Relaxed surfaces of ErBO3 (C2/c)

Miller indices refer to the conventional cell with roughly a = 11.3 Å, b = 6.5 Å, c = 9.5 Å, beta = 112.8°. A slab's termination, or an adsorbate's site, needn't be the most stable one. Unless it was free, the lattice is the bulk crystal's, which may come from another functional.

A (010) slab (36 B, 36 Er and 108 O atoms), relaxed in r2SCAN+rVV10 with the first 60 atoms held:
180
Lattice="9.4677 0 0 4.3217 10.3108 0 0 0 34.1781" pbc="T T F"
B 2.922 1.245 14.106
B 6.134 9.066 14.106
O 5.67 4.653 14.272
O 3.385 5.658 14.272
O 4.323 1.297 14.454
O 2.019 2.308 14.463
O 7.036 8.003 14.463
O 4.732 9.014 14.454
O 2.367 0 14.741
B 4.528 5.155 14.981
O 7.591 1.128 15.101
O 10.932 9.183 15.101
Er 11.252 4.273 15.435
Er 7.271 6.037 15.435
Er 0.376 0.882 15.511
Er 5.814 2.578 15.473
Er 3.241 7.733 15.473
Er 8.679 9.429 15.511
O 4.037 4.028 15.844
O 5.018 6.283 15.844
B 7.101 0 15.964
O 9.262 5.155 16.204
O 9.609 2.848 16.482
O 7.305 3.858 16.491
O 11.218 6.452 16.491
O 8.914 7.463 16.482
O 5.958 0.502 16.673
O 12.565 9.808 16.673
B 8.707 3.91 16.839
B 9.816 6.401 16.839
B 3.973 3.91 17.339
B 5.083 6.401 17.339
O 1.225 0.502 17.505
O 7.831 9.808 17.505
O 4.875 2.848 17.696
O 2.572 3.858 17.687
O 6.484 6.452 17.687
O 4.18 7.463 17.696
O 4.528 5.155 17.974
B 2.367 0 18.214
O 8.771 4.028 18.334
O 9.752 6.283 18.334
Er 5.11 0.882 18.667
Er 1.08 2.578 18.706
Er 6.519 4.273 18.744
Er 2.537 6.037 18.744
Er 7.975 7.733 18.706
Er 13.413 9.429 18.667
O 2.858 1.128 19.077
O 6.198 9.183 19.077
B 9.262 5.155 19.197
O 7.101 0 19.437
O 9.057 1.297 19.724
O 6.753 2.308 19.715
O 11.77 8.003 19.715
O 9.466 9.014 19.724
O 10.404 4.653 19.906
O 8.119 5.658 19.906
B 7.656 1.245 20.072
B 10.868 9.066 20.072
O 5.748 4.682 7.915
O 3.307 5.629 7.915
B 2.915 1.314 8.092
O 4.257 1.327 8.113
O 1.976 2.285 8.109
O 7.079 8.026 8.109
O 4.799 8.984 8.113
B 6.14 8.997 8.092
O 2.367 0 8.264
B 4.528 5.155 8.504
O 7.581 1.159 8.564
O 10.942 9.152 8.564
Er 5.885 2.553 9.031
Er 12.638 7.758 9.031
Er 9.693 0.879 9.076
Er 1.919 4.291 9.067
Er 7.137 6.019 9.067
Er 8.83 9.432 9.076
B 7.101 0 9.353
O 4.082 3.992 9.421
O 4.974 6.319 9.421
O 9.262 5.155 9.684
O 9.611 2.851 10.05
O 8.912 7.46 10.05
O 7.314 3.872 10.07
O 11.209 6.439 10.07
O 5.955 0.493 10.181
O 12.568 9.818 10.181
B 8.719 3.915 10.382
B 9.804 6.396 10.382
B 4.012 3.904 10.888
B 5.044 6.407 10.888
O 1.218 0.503 11.024
O 7.837 9.808 11.024
O 2.581 3.853 11.208
O 6.475 6.457 11.208
O 4.908 2.848 11.27
O 4.148 7.462 11.27
O 4.528 5.155 11.537
B 2.367 0 11.737
O 8.785 4.041 11.874
O 9.739 6.27 11.874
Er 5.121 0.867 12.187
Er 1.077 2.57 12.241
Er 7.978 7.741 12.241
Er 13.402 9.444 12.187
Er 6.528 4.266 12.293
Er 11.995 6.045 12.293
O 2.858 1.125 12.605
O 6.198 9.186 12.605
B 9.262 5.155 12.739
O 7.101 0 12.977
O 9.059 1.295 13.261
O 6.759 2.307 13.257
O 11.764 8.004 13.257
O 9.464 9.016 13.261
O 10.408 4.653 13.447
O 8.116 5.657 13.447
B 7.656 1.243 13.612
B 10.867 9.067 13.612
B 2.922 1.243 20.566
B 6.133 9.067 20.566
O 5.674 4.653 20.732
O 3.382 5.657 20.732
O 4.325 1.295 20.918
O 2.026 2.307 20.922
O 7.03 8.004 20.922
O 4.73 9.016 20.918
O 2.367 0 21.201
B 4.528 5.155 21.439
O 7.591 1.125 21.573
O 10.932 9.186 21.573
Er 5.811 2.57 21.937
Er 1.794 4.266 21.885
Er 7.261 6.045 21.885
Er 3.245 7.741 21.937
Er 0.388 0.867 21.991
Er 8.668 9.444 21.991
O 4.051 4.041 22.304
O 5.005 6.27 22.304
B 7.101 0 22.441
O 9.262 5.155 22.642
O 9.642 2.848 22.908
O 8.881 7.462 22.908
O 7.315 3.853 22.97
O 11.208 6.457 22.97
O 5.952 0.503 23.154
O 12.571 9.808 23.154
B 8.746 3.904 23.29
B 9.778 6.407 23.29
B 3.985 3.915 23.796
B 5.07 6.396 23.796
O 1.221 0.493 23.997
O 7.834 9.818 23.997
O 4.878 2.851 24.128
O 2.58 3.872 24.108
O 6.476 6.439 24.108
O 4.178 7.46 24.128
O 4.528 5.155 24.494
B 2.367 0 24.825
O 8.815 3.992 24.757
O 9.708 6.319 24.757
Er 4.959 0.879 25.103
Er 1.151 2.553 25.148
Er 6.653 4.291 25.111
Er 11.87 6.019 25.111
Er 7.904 7.758 25.148
Er 4.096 9.432 25.103
O 2.847 1.159 25.614
O 6.208 9.152 25.614
B 9.262 5.155 25.674
O 7.101 0 25.914
B 7.649 1.314 26.086
O 8.991 1.327 26.065
O 6.71 2.285 26.069
O 11.813 8.026 26.069
O 9.532 8.984 26.065
B 10.874 8.997 26.086
O 10.482 4.682 26.264
O 8.041 5.629 26.264

A (31-1) slab (36 B, 36 Er and 108 O atoms), relaxed in r2SCAN+rVV10 with the first 60 atoms held:
180
Lattice="9.5089 0 0 -4.432 10.2795 0 0 0 34.1613" pbc="T T F"
B 6.925 0.462 14.101
B 5.874 2.974 14.097
O 3.081 6.393 14.251
O 5.396 7.377 14.275
O 4.483 3.055 14.441
O 1.562 9.691 14.446
O 8.316 0.381 14.461
O 6.784 4.023 14.462
O 6.402 1.719 14.732
B 4.229 6.882 14.968
O -0.821 7.451 15.103
O -1.779 9.716 15.101
Er 2.947 4.287 15.424
Er 4.399 0.892 15.509
Er -1.081 2.589 15.466
Er -2.546 5.971 15.471
Er 1.457 7.729 15.466
Er -4.049 9.487 15.462
O 4.693 5.742 15.832
O 3.735 8.007 15.83
B -1.315 8.576 15.965
O 0.944 3.459 16.201
O 0.563 1.155 16.471
O 2.863 2.123 16.492
O -0.97 4.797 16.471
O 1.352 5.767 16.486
O -2.482 8.08 16.658
O -0.167 9.065 16.682
B 1.472 2.204 16.835
B 0.422 4.717 16.832
B 4.726 5.614 17.33
B 3.676 8.127 17.326
O 5.315 1.266 17.479
O 7.63 2.251 17.503
O 3.796 4.564 17.675
O 6.118 5.534 17.69
O 2.285 8.208 17.669
O 4.585 9.176 17.691
O 4.204 6.872 17.96
B 6.463 1.755 18.197
O 1.413 2.324 18.332
O 0.454 4.589 18.33
Er -0.312 0.844 18.7
Er 3.691 2.602 18.695
Er -1.815 4.36 18.69
Er 2.201 6.044 18.738
Er -3.28 7.742 18.695
Er 0.749 9.439 18.652
O 6.927 0.615 19.06
O 5.969 2.88 19.058
B 0.919 3.449 19.193
O -1.254 8.612 19.429
O 3.586 0.64 19.715
O -1.636 6.308 19.699
O 0.665 7.276 19.721
O -3.168 9.95 19.7
O -0.248 2.954 19.887
O 2.067 3.938 19.911
B -0.727 7.357 20.064
B -1.777 9.869 20.06
O 2.98 6.314 7.932
O 5.368 7.373 7.888
B 6.938 0.394 8.09
O 8.284 0.449 8.11
O 4.461 3.049 8.07
B 5.804 3.025 8.083
O 6.768 3.969 8.118
O 1.592 9.696 8.099
O 6.333 1.699 8.3
B 4.18 6.884 8.503
O -0.818 7.404 8.587
O -1.832 9.691 8.572
Er -2.555 6.093 9.007
Er 1.372 7.678 9.036
Er -3.998 9.375 9.015
Er 4.253 0.748 9.083
Er 8.375 2.567 9.129
Er 3.003 4.393 9.064
O 4.711 5.73 9.431
O 3.684 8.013 9.399
B -1.331 8.541 9.36
O 0.924 3.449 9.675
O 0.516 1.149 10.012
O -1.009 4.754 10.026
O 2.829 2.101 10.052
O 1.314 5.739 10.082
O -2.508 8.047 10.187
O -0.198 9.054 10.199
B 1.442 2.178 10.363
B 0.378 4.695 10.381
B 4.718 5.619 10.895
B 3.637 8.108 10.86
O 5.257 1.229 11.019
O 7.57 2.215 11.029
O 3.767 4.544 11.215
O 2.24 8.178 11.226
O 4.567 9.15 11.241
O 6.098 5.539 11.286
O 4.161 6.853 11.525
B 6.397 1.714 11.748
O 1.367 2.31 11.86
O 0.413 4.545 11.873
Er -0.336 0.807 12.248
Er 3.642 2.57 12.241
Er -3.309 7.722 12.226
Er 0.696 9.405 12.18
Er -1.851 4.351 12.251
Er 2.16 6.029 12.288
O 6.889 0.592 12.599
O 5.932 2.849 12.596
B 0.879 3.419 12.733
O -1.293 8.586 12.978
O 3.55 0.614 13.261
O -1.664 6.28 13.257
O 0.628 7.253 13.269
O -3.202 9.932 13.251
O -0.289 2.917 13.426
O 2.029 3.905 13.453
B -0.763 7.334 13.615
B -1.811 9.842 13.609
B 5.91 2.997 20.547
B 6.959 0.489 20.552
O 3.118 6.426 20.709
O 5.437 7.414 20.736
O 8.35 0.399 20.91
O 4.52 3.078 20.892
O 6.812 4.052 20.905
O 1.598 9.717 20.9
O 6.441 1.745 21.183
B 4.269 6.912 21.428
O -0.784 7.482 21.565
O -1.741 9.739 21.563
Er -1.052 2.609 21.935
Er 2.988 4.302 21.873
Er -2.51 5.98 21.911
Er 1.506 7.761 21.92
Er -4.025 9.524 21.914
Er 4.451 0.927 21.981
O 4.735 5.786 22.289
O 3.781 8.021 22.301
B -1.249 8.617 22.413
O 0.987 3.478 22.637
O 0.581 1.181 22.92
O 2.908 2.153 22.935
O -0.95 4.792 22.875
O 1.381 5.787 22.946
O -2.422 8.116 23.132
O -0.109 9.102 23.143
B 1.511 2.223 23.302
B 0.429 4.712 23.266
B 4.77 5.636 23.78
B 3.706 8.153 23.799
O 5.346 1.277 23.963
O 7.656 2.284 23.974
O 3.834 4.592 24.079
O 6.156 5.577 24.135
O 2.319 8.23 24.109
O 4.632 9.182 24.149
O 4.224 6.882 24.486
O 0.437 4.601 24.73
B 6.479 1.79 24.801
O 1.464 2.318 24.763
Er -3.227 7.764 25.032
Er -0.363 0.956 25.147
Er 3.776 2.653 25.125
Er 2.145 5.938 25.097
Er 0.895 9.583 25.078
Er -1.806 4.238 25.155
O 6.98 0.64 25.589
O 5.966 2.927 25.574
B 0.968 3.447 25.658
O -1.185 8.632 25.861
O -1.62 6.362 26.044
O 3.556 0.635 26.063
B -0.656 7.306 26.078
O 0.687 7.282 26.092
O -3.136 9.882 26.051
B -1.79 9.937 26.072
O 2.168 4.017 26.23
O -0.22 2.958 26.273

A (010) slab (24 B, 24 Er and 72 O atoms), relaxed in r2SCAN+rVV10:
120
Lattice="9.4644 0 0 4.3189 10.3014 0 0 0 27.7027" pbc="T T F"
O 5.745 4.678 7.908
O 3.306 5.623 7.908
B 2.915 1.315 8.078
O 4.256 1.327 8.102
O 1.975 2.285 8.096
O 7.076 8.017 8.096
O 4.795 8.974 8.102
B 6.137 8.987 8.078
O 2.366 0 8.245
O 7.578 1.158 8.55
B 4.526 5.151 8.499
O 10.938 9.143 8.55
Er 5.883 2.552 9.021
Er 12.633 7.749 9.021
Er 9.689 0.88 9.059
Er 1.917 4.286 9.062
Er 7.134 6.015 9.062
Er 8.826 9.422 9.059
B 7.098 0 9.34
O 4.081 3.987 9.417
O 4.971 6.314 9.417
O 9.258 5.151 9.674
O 9.607 2.848 10.037
O 8.908 7.453 10.037
O 7.31 3.868 10.062
O 11.206 6.433 10.062
O 5.955 0.491 10.17
O 12.561 9.811 10.17
B 8.716 3.91 10.372
B 9.8 6.391 10.372
B 4.011 3.899 10.884
B 5.041 6.402 10.884
O 1.217 0.507 11.007
O 7.834 9.794 11.007
O 2.58 3.848 11.202
O 6.471 6.453 11.202
O 4.909 2.844 11.266
O 4.142 7.457 11.266
O 4.526 5.151 11.533
B 2.366 0 11.715
O 8.782 4.035 11.863
O 9.733 6.267 11.863
Er 5.127 0.86 12.177
Er 10.539 2.566 12.236
Er 7.977 7.736 12.236
Er 13.388 9.441 12.177
Er 6.527 4.259 12.289
Er 11.988 6.042 12.289
O 2.865 1.121 12.581
O 6.186 9.18 12.581
B 9.258 5.151 12.727
O 7.098 0 12.991
O 9.058 1.291 13.267
O 6.763 2.306 13.269
O 11.752 7.996 13.269
O 9.457 9.01 13.267
O 10.404 4.651 13.433
O 8.111 5.65 13.433
B 7.659 1.241 13.628
B 10.857 9.061 13.628
B 2.927 1.241 14.075
B 6.124 9.061 14.075
O 5.672 4.651 14.269
O 3.379 5.65 14.269
O 4.326 1.291 14.436
O 2.031 2.306 14.433
O 7.02 7.996 14.433
O 4.725 9.01 14.436
O 2.366 0 14.711
B 4.526 5.151 14.976
O 7.597 1.121 15.122
O 10.918 9.18 15.122
Er 1.795 4.259 15.414
Er 7.256 6.042 15.414
Er 0.395 0.86 15.526
Er 5.807 2.566 15.467
Er 3.245 7.736 15.467
Er 8.656 9.441 15.526
O 4.05 4.035 15.84
O 5.001 6.267 15.84
B 7.098 0 15.987
O 9.258 5.151 16.169
O 9.642 2.844 16.436
O 8.874 7.457 16.436
O 7.312 3.848 16.5
O 11.204 6.453 16.5
O 5.949 0.507 16.696
O 12.566 9.794 16.696
B 8.743 3.899 16.819
B 9.773 6.402 16.819
B 3.983 3.91 17.331
B 5.068 6.391 17.331
O 1.222 0.491 17.533
O 7.829 9.811 17.533
O 2.578 3.868 17.641
O 6.474 6.433 17.641
O 4.875 2.848 17.666
O 4.176 7.453 17.666
O 4.526 5.151 18.029
O 8.813 3.987 18.286
O 9.703 6.314 18.286
B 2.366 0 18.363
Er 4.957 0.88 18.643
Er 6.65 4.286 18.641
Er 11.866 6.015 18.641
Er 4.094 9.422 18.643
Er 1.151 2.552 18.682
Er 7.9 7.749 18.682
O 2.846 1.158 19.153
B 9.258 5.151 19.204
O 6.206 9.143 19.153
O 7.098 0 19.458
B 7.647 1.315 19.625
O 8.988 1.327 19.601
O 6.707 2.285 19.607
O 11.808 8.017 19.607
O 9.527 8.974 19.601
B 10.869 8.987 19.625
O 10.478 4.678 19.795
O 8.038 5.623 19.795

A (31-1) slab (24 B, 24 Er and 72 O atoms), relaxed in r2SCAN+rVV10:
120
Lattice="9.5039 0 0 -4.4243 10.2712 0 0 0 27.6937" pbc="T T F"
O 2.981 6.308 7.927
O 5.367 7.365 7.88
B 6.933 0.39 8.077
O 8.28 0.445 8.097
O 4.458 3.046 8.057
B 5.801 3.022 8.07
O 6.765 3.965 8.104
O 1.595 9.685 8.086
O 6.33 1.695 8.286
B 4.181 6.877 8.498
O -0.814 7.394 8.578
O -1.828 9.679 8.561
Er -2.55 6.085 8.997
Er 1.376 7.668 9.028
Er -3.991 9.365 9.005
Er 4.249 0.744 9.068
Er 8.374 2.564 9.117
Er 3.005 4.388 9.06
O 4.712 5.725 9.427
O 3.686 8.005 9.396
B -1.326 8.531 9.351
O 0.925 3.445 9.666
O 0.516 1.145 10
O 2.828 2.097 10.042
O -1.007 4.749 10.015
O 1.316 5.734 10.079
O -2.502 8.038 10.18
O -0.195 9.044 10.189
B 1.441 2.174 10.352
B 0.378 4.691 10.374
B 4.721 5.614 10.892
B 3.639 8.1 10.857
O 5.251 1.22 10.999
O 7.566 2.208 11.013
O 3.769 4.539 11.211
O 2.242 8.17 11.222
O 4.572 9.141 11.238
O 6.101 5.537 11.284
O 4.163 6.846 11.523
B 6.391 1.708 11.728
O 1.365 2.306 11.85
O 0.411 4.54 11.864
Er -0.336 0.807 12.242
Er 3.637 2.562 12.232
Er -1.847 4.343 12.246
Er -3.3 7.719 12.22
Er 0.696 9.395 12.171
Er 2.163 6.021 12.286
O 6.88 0.585 12.578
O 5.924 2.841 12.571
B 0.875 3.413 12.726
O -1.287 8.578 12.989
O 3.552 0.613 13.263
O -1.654 6.274 13.267
O 0.634 7.245 13.277
O -3.191 9.93 13.259
O -0.292 2.909 13.418
O 2.028 3.902 13.439
B -0.754 7.329 13.624
B -1.8 9.839 13.616
B 6.914 0.457 14.078
B 5.867 2.967 14.07
O 3.086 6.393 14.255
O 5.406 7.387 14.276
O 8.304 0.365 14.435
O 4.48 3.051 14.417
O 6.768 4.022 14.426
O 1.561 9.683 14.431
O 6.401 1.718 14.705
B 4.239 6.883 14.968
O -0.81 7.455 15.123
O -1.766 9.71 15.116
Er 2.951 4.274 15.408
Er -2.543 5.953 15.448
Er 4.418 0.901 15.523
Er -1.09 2.577 15.474
Er 1.477 7.733 15.462
Er -4.054 9.488 15.452
O 4.703 5.756 15.829
O 3.749 7.99 15.844
B -1.277 8.588 15.966
O 0.95 3.45 16.17
O -0.987 4.759 16.41
O 0.542 1.155 16.455
O 2.872 2.126 16.471
O 1.345 5.757 16.483
O -2.452 8.087 16.68
O -0.137 9.075 16.694
B 1.474 2.196 16.837
B 0.393 4.682 16.802
B 4.735 5.605 17.32
B 3.673 8.122 17.341
O 5.309 1.252 17.504
O 7.615 2.257 17.513
O 3.797 4.562 17.615
O 6.12 5.546 17.679
O 2.286 8.199 17.652
O 4.598 9.15 17.694
O 4.189 6.85 18.028
B 6.44 1.765 18.343
O 1.428 2.291 18.298
O 0.401 4.571 18.266
Er 2.109 5.908 18.634
Er -3.26 7.732 18.577
Er 0.865 9.551 18.625
Er -0.399 0.931 18.689
Er 3.737 2.627 18.666
Er 7.664 4.211 18.697
O 6.942 0.616 19.133
O 5.928 2.901 19.116
B 0.933 3.419 19.196
O -1.216 8.6 19.408
O 3.519 0.611 19.608
O -1.651 6.33 19.589
O 0.655 7.25 19.637
B -0.687 7.274 19.624
O -3.166 9.85 19.597
B -1.82 9.905 19.617
O -0.254 2.931 19.814
O 2.132 3.988 19.767
